Hexagonal Na2CuNbO4 from first principles

The formula and the starting structure were drawn at random, so another structure may well be more stable.

Method
Structure relaxed by PBEsol in the program Quantum ESPRESSO. Relaxed separately: the machine-learned potential MACE-MPA-0.

Computing times, on virtual CPUs of a shared server
Method | k-points | One run
PBEsol (Quantum ESPRESSO) | 13×13×4 | 1.7 min on 8 CPUs
LAK (VASP) | 13×13×4 | not given
MACE-MPA-0 | n/a | under 1 s on 1 CPU
One run is the wall time to compute the 8-atom cell from scratch, at fixed geometry with those k-points, plus any analysis of its bands, orbitals and charges, which differs between methods.

A machine-learned potential finds that this structure, once disturbed, distorts and gains at least 34 meV per atom. The density of states is a broadened average over interpolated bands, and can be 20% or more from the value at the Fermi level itself.

Structure
The crystal is hexagonal (P-6m2). Its primitive cell in fractional coordinates:
a, b, c = 3.45, 3.45, 10.282 Å; α, β, γ = 90°, 90°, 120°
O 0.6667 0.3333 0.5
O 0 0 0.8176
O 0.3333 0.6667 0
O 0 0 0.1824
Na 0.3333 0.6667 0.285
Na 0.3333 0.6667 0.715
Cu 0 0 0.5
Nb 0 0 0

Stability
At 0 K, MACE-MPA-0 finds it unstable, with imaginary vibration at the zone centre (down to 54i cm⁻¹).

Properties
Method | Formation energy (eV/atom) | Volume per atom (Å³) | Density of states at E_F (states/eV per atom)
PBEsol | −1.645 | 13.25 | 0.21
MACE-MPA-0 | −1.709 | 13.77 | n/a

It has no band gap in PBEsol, and the states at the Fermi level are mainly Cu d, O p and Nb d.